Relaxed structures from a DFT study of Al on Si's site at the 90° Shockley partial in Si (Fd-3m)

They can include metastable forms and reference structures, such as a clean host or a free molecule. Learned potentials proposed many of the starting structures, and made any amorphous part.

The defect in the dipole's cell (AlSi575), relaxed in r2SCAN:
576
Lattice="18.8602 -18.9094 0.0129 21.0645 18.9094 -0.0214 0 0 15.3992" pbc="T T T"
Si 19.642 -16.148 0.018
Si 21.831 -15.348 0.019
Si 15.071 -12.995 0.013
Si 21.738 -12.989 0.013
Si 17.292 -12.201 0.016
Si 23.923 -12.161 0.012
Si 10.547 -9.867 0.013
Si 17.262 -9.835 0.012
Si 23.899 -9.819 0.008
Si 19.487 -9.052 0.011
Si 19.52 -6.69 0.011
Si 26.128 -6.698 0.001
Si 8.26 -5.883 0.009
Si 15.068 -5.898 0.005
Si 21.747 -5.901 0.008
Si 28.34 -5.932 0.023
Si 28.383 -3.587 0.031
Si 15.167 -3.531 0.004
Si 21.854 -3.54 0.008
Si 3.68 -2.756 0.02
Si 17.44 -2.758 0.005
Si 24.089 -2.751 0
Si 17.736 -0.408 0.013
Si 1.082 0.397 0.03
Si 19.973 0.396 -0.005
Si 20.251 2.747 0.01
Si 34.039 2.712 0.02
Si 7.341 2.79 0.001
Si 13.744 2.893 0.016
Si 29.353 3.423 0.045
Si 22.496 3.541 0.01
Si 36.242 3.549 0.013
Si 15.953 3.604 0.007
Si 29.361 5.825 0.009
Si 16.017 5.939 0.009
Si 22.62 5.901 0.003
Si 31.607 6.64 -0.006
Si 18.228 6.709 0.003
Si 24.867 6.672 -0.001
Si 24.894 9.043 0.002
Si 11.644 9.062 -0.009
Si 18.25 9.056 0.005
Si 13.85 9.826 0.025
Si 20.458 9.848 -0.002
Si 27.125 9.841 0.019
Si 20.423 12.205 -0.003
Si 27.1 12.213 0.005
Si 16.023 12.939 -0.009
Si 22.633 12.994 -0.005
Si 22.535 15.354 -0.007
Si 18.106 16.134 -0.008
Si 3.347 -0.397 0.081
Si 7.63 0.427 0.072
Si 13.827 12.159 0.057
Si 30.598 -2.864 0.165
Si 13.348 0.611 0.262
Si 31.142 -0.626 0.677
Si 11.134 0.616 1.254
Si 33.346 -0.609 1.671
Si 11.719 -3.427 1.805
Si 10.577 2.867 1.759
Si 16.336 -16.143 1.947
Si 18.535 -15.343 1.948
Si 18.424 -12.986 1.938
Si 25.025 -12.958 1.922
Si 13.895 -12.257 1.937
Si 20.631 -12.197 1.937
Si 13.892 -9.864 1.928
Si 20.598 -9.839 1.933
Si 27.188 -9.819 1.907
Si 16.131 -9.063 1.938
Si 29.406 -9.095 1.927
Si 9.43 -9.044 1.94
Si 22.807 -9.041 1.934
Si 29.402 -6.776 1.934
Si 16.166 -6.686 1.94
Si 22.836 -6.689 1.932
Si 9.434 -6.639 1.929
Si 18.413 -5.908 1.937
Si 25.051 -5.907 1.926
Si 11.686 -5.826 1.868
Si 25.142 -3.554 1.927
Si 18.519 -3.543 1.94
Si 33.751 -2.9 1.933
Si 20.77 -2.751 1.93
Si 14.055 -2.703 1.908
Si 21.048 -0.398 1.912
Si 27.614 -0.425 1.878
Si 23.319 0.39 1.861
Si 37.713 0.403 1.919
Si 23.623 2.741 1.915
Si 4.079 2.762 1.933
Si 16.963 2.755 1.938
Si 32.734 3.384 1.927
Si 19.187 3.545 1.936
Si 25.921 3.487 1.906
Si 6.23 3.608 1.904
Si 12.711 3.729 1.92
Si 32.719 5.8 1.917
Si 19.299 5.901 1.93
Si 25.991 5.865 1.916
Si 12.735 6.036 1.931
Si 14.951 6.737 1.934
Si 21.523 6.695 1.927
Si 8.344 6.768 1.863
Si 28.266 9.027 1.935
Si 14.955 9.065 1.945
Si 21.556 9.057 1.927
Si 17.155 9.846 1.93
Si 23.782 9.843 1.924
Si 17.118 12.19 1.93
Si 23.756 12.21 1.924
Si 19.311 12.988 1.923
Si 25.978 13.013 1.929
Si 19.211 15.34 1.917
Si 21.398 16.143 1.917
Si 21.083 18.503 1.928
Si 31.597 -6.016 2.024
Si 4.832 -3.531 1.951
Si 27.359 -2.783 1.957
Si 7.058 -2.706 1.956
Si 14.528 -0.374 2.01
Si 4.479 0.414 2.001
Si 16.745 0.399 1.962
Si 30.38 2.65 2.035
Si 28.255 6.625 1.951
Si 31.577 -3.694 2.095
Si 6.791 -0.34 2.107
Si 29.812 0.34 2.325
Si 11.232 -0.343 3.461
Si 34.254 0.338 3.685
Si 9.47 3.683 3.695
Si 26.091 -9.068 3.839
Si 12.774 -9.034 3.845
Si 12.791 -6.634 3.824
Si 24.077 -2.757 3.848
Si 10.658 -2.65 3.753
Si 24.297 -0.401 3.822
Si 36.566 -0.415 3.788
Si 1.105 0.406 3.849
Si 26.517 0.37 3.773
Si 33.987 2.706 3.826
Si 13.681 2.782 3.827
Si 22.526 3.538 3.842
Si 36.213 3.532 3.835
Si 22.632 5.904 3.846
Si 9.45 6.007 3.765
Si 24.88 6.68 3.841
Si 24.912 9.058 3.844
Si 20.414 12.195 3.849
Si 27.146 12.252 3.846
Si 22.622 12.984 3.846
Si 22.519 15.342 3.842
Si 18.108 16.146 3.84
Si 19.657 -16.143 3.87
Si 21.842 -15.341 3.87
Si 15.064 -13.01 3.857
Si 21.735 -12.989 3.862
Si 17.288 -12.214 3.861
Si 23.928 -12.193 3.857
Si 10.546 -9.874 3.861
Si 17.262 -9.848 3.858
Si 23.892 -9.849 3.855
Si 19.487 -9.06 3.857
Si 19.522 -6.699 3.856
Si 26.094 -6.74 3.85
Si 28.31 -6.038 3.854
Si 15.053 -5.872 3.863
Si 21.745 -5.904 3.855
Si 8.322 -5.805 3.863
Si 28.331 -3.73 3.864
Si 34.817 -3.613 3.884
Si 15.127 -3.494 3.869
Si 21.85 -3.547 3.851
Si 8.31 -3.39 3.854
Si 3.655 -2.763 3.865
Si 17.42 -2.744 3.866
Si 3.335 -0.403 3.871
Si 17.723 -0.394 3.921
Si 13.428 0.424 3.901
Si 19.995 0.395 3.871
Si 20.273 2.748 3.854
Si 26.986 2.7 3.874
Si 7.296 2.893 3.857
Si 15.896 3.553 3.856
Si 29.354 5.82 3.912
Si 15.993 5.906 3.859
Si 31.607 6.631 3.853
Si 18.209 6.687 3.853
Si 11.643 6.772 3.852
Si 18.238 9.038 3.852
Si 11.639 9.092 3.859
Si 13.859 9.812 3.879
Si 20.446 9.838 3.851
Si 27.152 9.858 3.852
Si 13.844 12.133 3.912
Si 16.022 12.954 3.865
Si 30.466 -2.87 4.026
Si 29.327 3.419 3.977
Si 7.702 0.603 4.123
Si 29.908 -0.618 4.533
Si 9.906 0.606 5.123
Si 27.692 -0.613 5.525
Si 10.445 2.85 5.628
Si 11.709 -3.436 5.738
Si 33.41 -0.429 5.717
Si 37.698 0.396 5.708
Si 8.358 6.749 5.715
Si 21.102 18.511 5.745
Si 16.31 -16.152 5.782
Si 18.516 -15.355 5.789
Si 18.413 -12.995 5.789
Si 25.024 -12.943 5.796
Si 13.938 -12.209 5.783
Si 20.623 -12.207 5.788
Si 20.588 -9.85 5.785
Si 13.913 -9.832 5.769
Si 27.195 -9.827 5.76
Si 22.796 -9.059 5.779
Si 29.401 -9.065 5.794
Si 9.429 -9.05 5.788
Si 16.149 -9.049 5.781
Si 16.18 -6.681 5.777
Si 22.818 -6.712 5.781
Si 29.398 -6.742 5.803
Si 9.433 -6.648 5.784
Si 31.605 -6.004 5.842
Si 18.424 -5.906 5.78
Si 25.028 -5.942 5.775
Si 11.68 -5.834 5.762
Si 25.09 -3.606 5.778
Si 4.817 -3.548 5.779
Si 18.533 -3.546 5.779
Si 27.299 -2.896 5.769
Si 20.782 -2.751 5.778
Si 33.703 -2.792 5.785
Si 7.028 -2.708 5.77
Si 14.016 -2.697 5.817
Si 21.066 -0.4 5.789
Si 4.319 0.409 5.824
Si 16.586 0.406 5.843
Si 23.305 0.403 5.771
Si 16.95 2.749 5.782
Si 4.082 2.774 5.784
Si 23.601 2.754 5.779
Si 19.183 3.537 5.772
Si 25.878 3.524 5.782
Si 32.86 3.504 5.785
Si 6.24 3.63 5.801
Si 12.657 3.583 5.755
Si 12.704 5.928 5.763
Si 19.297 5.898 5.776
Si 25.975 5.893 5.778
Si 32.781 5.879 5.775
Si 14.917 6.694 5.785
Si 21.525 6.687 5.772
Si 28.232 6.662 5.811
Si 14.938 9.033 5.802
Si 21.557 9.049 5.772
Si 28.257 9.049 5.785
Si 17.146 9.815 5.778
Si 23.783 9.832 5.771
Si 17.121 12.158 5.776
Si 23.752 12.199 5.768
Si 19.307 12.987 5.772
Si 25.972 12.997 5.767
Si 19.214 15.346 5.767
Si 21.404 16.146 5.768
Si 31.579 -3.683 5.896
Si 6.527 -0.374 5.883
Si 14.264 -0.336 5.945
Si 30.63 2.681 5.877
Si 31.226 0.372 6.181
Si 9.813 -0.374 7.309
Si 26.778 0.334 7.543
Si 10.409 -2.681 7.595
Si 24.455 -0.408 7.641
Si 34.515 0.373 7.605
Si 9.466 3.676 7.588
Si 9.442 5.999 7.642
Si 19.641 -16.148 7.718
Si 21.831 -15.348 7.719
Si 15.072 -12.993 7.714
Si 21.738 -12.989 7.713
Si 17.293 -12.201 7.715
Si 23.924 -12.161 7.712
Si 10.547 -9.867 7.716
Si 17.263 -9.835 7.711
Si 23.899 -9.818 7.708
Si 12.783 -9.054 7.697
Si 19.488 -9.051 7.71
Si 26.107 -9.037 7.685
Si 12.813 -6.669 7.674
Si 19.52 -6.69 7.71
Si 26.128 -6.698 7.7
Si 8.26 -5.883 7.708
Si 15.068 -5.898 7.704
Si 21.747 -5.901 7.707
Si 28.34 -5.93 7.722
Si 28.385 -3.586 7.732
Si 34.804 -3.63 7.687
Si 8.185 -3.51 7.697
Si 15.167 -3.531 7.703
Si 21.854 -3.54 7.708
Si 3.68 -2.756 7.72
Si 17.439 -2.757 7.703
Si 24.088 -2.751 7.701
Si 17.736 -0.407 7.71
Si 36.723 -0.41 7.665
Si 1.082 0.397 7.731
Si 19.973 0.396 7.691
Si 20.251 2.747 7.7
Si 27.027 2.697 7.673
Si 34.038 2.712 7.707
Si 7.341 2.791 7.702
Si 13.744 2.894 7.716
Si 29.346 3.424 7.735
Si 22.496 3.542 7.697
Si 15.953 3.604 7.706
Si 36.24 3.551 7.695
Si 29.359 5.826 7.725
Si 16.017 5.939 7.71
Si 22.62 5.903 7.701
Si 31.607 6.64 7.7
Si 11.647 6.741 7.683
Si 18.228 6.709 7.703
Si 24.867 6.674 7.709
Si 24.895 9.044 7.701
Si 11.644 9.063 7.692
Si 18.25 9.056 7.706
Si 13.85 9.826 7.726
Si 20.458 9.848 7.698
Si 27.126 9.839 7.707
Si 20.423 12.205 7.697
Si 27.101 12.211 7.696
Si 16.021 12.943 7.69
Si 22.633 12.994 7.695
Si 22.536 15.355 7.693
Si 18.104 16.135 7.69
Si 3.346 -0.397 7.781
Si 7.63 0.428 7.772
Si 13.826 12.16 7.759
Si 30.6 -2.858 7.853
Si 13.349 0.611 7.962
Si 31.126 -0.613 8.366
Si 11.135 0.616 8.954
Si 33.333 -0.6 9.366
Si 11.72 -3.425 9.505
Si 10.578 2.867 9.46
Si 16.323 -16.143 9.642
Si 18.526 -15.345 9.644
Si 18.421 -12.987 9.638
Si 25.024 -12.958 9.622
Si 13.89 -12.257 9.636
Si 20.629 -12.198 9.636
Si 13.893 -9.863 9.629
Si 20.597 -9.84 9.632
Si 27.188 -9.817 9.607
Si 16.131 -9.063 9.637
Si 29.406 -9.093 9.627
Si 9.43 -9.04 9.642
Si 22.806 -9.042 9.633
Si 29.401 -6.772 9.634
Si 16.166 -6.686 9.64
Si 22.835 -6.69 9.632
Si 9.435 -6.637 9.628
Si 18.412 -5.908 9.636
Si 25.051 -5.908 9.625
Si 11.687 -5.823 9.568
Si 25.143 -3.555 9.628
Si 4.833 -3.533 9.648
Si 18.517 -3.543 9.639
Si 33.746 -2.891 9.631
Si 20.766 -2.753 9.629
Si 14.057 -2.701 9.607
Si 21.042 -0.4 9.61
Si 27.615 -0.421 9.591
Si 23.31 0.389 9.56
Si 37.706 0.404 9.617
Si 23.605 2.743 9.604
Si 4.077 2.762 9.634
Si 16.966 2.755 9.636
Si 32.745 3.377 9.608
Si 19.191 3.544 9.632
Si 25.89 3.479 9.617
Si 6.229 3.608 9.605
Si 12.712 3.729 9.62
Si 32.716 5.798 9.624
Si 19.3 5.901 9.629
Si 25.995 5.861 9.62
Si 12.736 6.037 9.631
Si 14.951 6.738 9.635
Si 21.524 6.695 9.627
Si 8.344 6.769 9.562
Si 28.261 9.039 9.625
Si 14.955 9.067 9.646
Si 21.558 9.056 9.626
Si 17.155 9.847 9.629
Si 23.784 9.844 9.625
Si 17.117 12.191 9.628
Si 23.757 12.21 9.623
Si 19.311 12.989 9.623
Si 25.98 13.01 9.625
Si 19.209 15.341 9.616
Si 21.397 16.144 9.616
Si 21.078 18.503 9.626
Si 31.594 -6.006 9.722
Si 27.36 -2.779 9.657
Si 7.058 -2.706 9.655
Si 14.529 -0.373 9.708
Si 4.479 0.414 9.7
Si 16.747 0.4 9.66
Si 30.427 2.651 9.682
Si 28.254 6.649 9.663
Si 31.57 -3.681 9.793
Si 6.791 -0.34 9.806
Si 29.813 0.362 10.02
Si 11.233 -0.343 11.161
Si 34.246 0.339 11.386
Si 9.47 3.683 11.395
Si 26.091 -9.067 11.539
Si 12.781 -9.021 11.545
Si 12.797 -6.625 11.523
Si 24.062 -2.773 11.547
Si 10.659 -2.649 11.453
Si 24.273 -0.427 11.519
Si 36.559 -0.414 11.487
Si 1.102 0.405 11.547
Si 26.472 0.354 11.471
Si 33.977 2.707 11.53
Si 13.685 2.782 11.527
Si 22.521 3.536 11.543
Si 36.204 3.528 11.536
Si 22.633 5.902 11.546
Si 9.45 6.008 11.464
Si 24.88 6.679 11.541
Si 24.913 9.057 11.544
Si 20.414 12.195 11.548
Si 27.146 12.253 11.545
Si 22.622 12.984 11.546
Si 22.518 15.343 11.541
Si 18.107 16.148 11.539
Si 19.648 -16.144 11.569
Si 21.835 -15.342 11.57
Si 15.059 -13.013 11.557
Si 21.733 -12.99 11.562
Si 17.283 -12.216 11.561
Si 23.927 -12.193 11.557
Si 10.56 -9.86 11.56
Si 17.259 -9.85 11.558
Si 23.891 -9.849 11.555
Si 19.484 -9.064 11.557
Si 19.517 -6.704 11.556
Si 26.095 -6.738 11.55
Si 28.31 -6.034 11.555
Si 15.056 -5.866 11.562
Si 21.74 -5.911 11.555
Si 8.323 -5.804 11.563
Si 28.332 -3.725 11.565
Si 21.84 -3.558 11.551
Si 34.814 -3.61 11.581
Si 15.129 -3.49 11.569
Si 8.31 -3.389 11.553
Si 3.656 -2.765 11.564
Si 17.421 -2.742 11.566
Si 3.333 -0.405 11.57
Si 17.724 -0.393 11.621
Si 13.43 0.424 11.6
Si 19.994 0.395 11.571
Si 20.272 2.748 11.554
Si 26.931 2.66 11.566
Si 7.296 2.893 11.556
Si 15.901 3.552 11.556
Si 15.994 5.905 11.559
Si 29.357 5.867 11.61
Si 18.21 6.686 11.552
Si 31.6 6.655 11.551
Si 11.644 6.773 11.552
Si 18.239 9.038 11.55
Si 11.639 9.093 11.559
Si 13.858 9.817 11.578
Si 20.448 9.836 11.551
Si 27.152 9.861 11.553
Si 13.84 12.14 11.61
Si 16.021 12.956 11.562
Si 30.463 -2.852 11.726
Al 29.318 3.402 11.693
Si 7.702 0.603 11.822
Si 29.911 -0.595 12.236
Si 9.907 0.606 12.822
Si 27.687 -0.605 13.212
Si 10.446 2.85 13.327
Si 11.71 -3.435 13.438
Si 33.418 -0.438 13.423
Si 37.695 0.396 13.407
Si 8.358 6.749 13.414
Si 21.1 18.511 13.444
Si 16.299 -16.153 13.486
Si 18.509 -15.357 13.491
Si 18.41 -12.997 13.489
Si 25.023 -12.943 13.495
Si 13.932 -12.211 13.482
Si 20.62 -12.208 13.488
Si 20.586 -9.851 13.485
Si 13.913 -9.833 13.468
Si 27.195 -9.827 13.46
Si 22.795 -9.06 13.479
Si 29.401 -9.063 13.494
Si 9.428 -9.046 13.486
Si 16.148 -9.05 13.481
Si 16.18 -6.681 13.477
Si 22.817 -6.712 13.481
Si 29.398 -6.741 13.502
Si 9.434 -6.647 13.485
Si 31.603 -5.996 13.543
Si 18.423 -5.907 13.48
Si 25.028 -5.942 13.476
Si 11.681 -5.831 13.462
Si 25.091 -3.606 13.477
Si 4.817 -3.55 13.48
Si 18.531 -3.547 13.479
Si 27.3 -2.889 13.469
Si 20.779 -2.752 13.479
Si 33.708 -2.797 13.488
Si 7.028 -2.709 13.47
Si 14.017 -2.696 13.517
Si 21.061 -0.401 13.491
Si 4.318 0.408 13.522
Si 16.587 0.406 13.544
Si 23.297 0.401 13.469
Si 16.953 2.749 13.484
Si 4.08 2.773 13.482
Si 23.586 2.755 13.489
Si 19.187 3.537 13.475
Si 25.853 3.514 13.468
Si 32.869 3.499 13.507
Si 6.238 3.63 13.5
Si 12.659 3.583 13.453
Si 12.704 5.928 13.462
Si 19.297 5.897 13.476
Si 25.981 5.886 13.473
Si 32.775 5.876 13.467
Si 14.917 6.695 13.484
Si 21.526 6.685 13.472
Si 28.232 6.687 13.5
Si 14.938 9.035 13.499
Si 21.558 9.048 13.473
Si 28.251 9.064 13.497
Si 17.146 9.815 13.476
Si 23.784 9.832 13.47
Si 17.121 12.158 13.473
Si 23.752 12.198 13.468
Si 19.307 12.987 13.471
Si 25.973 12.995 13.469
Si 19.213 15.346 13.466
Si 21.404 16.147 13.467
Si 31.576 -3.672 13.596
Si 6.526 -0.374 13.583
Si 14.265 -0.335 13.646
Si 30.674 2.643 13.624
Si 31.243 0.357 13.906
Si 9.813 -0.374 15.008
Si 26.777 0.336 15.232
Si 10.409 -2.681 15.295
Si 24.455 -0.407 15.336
Si 34.521 0.371 15.309
Si 9.466 3.675 15.286
Si 9.442 5.998 15.341
Si 12.783 -9.055 15.395
Si 26.107 -9.038 15.385
Si 12.813 -6.669 15.373
Si 34.809 -3.636 15.388
Si 8.185 -3.51 15.398
Si 36.727 -0.41 15.367
Si 27.031 2.699 15.352
Si 11.647 6.74 15.382
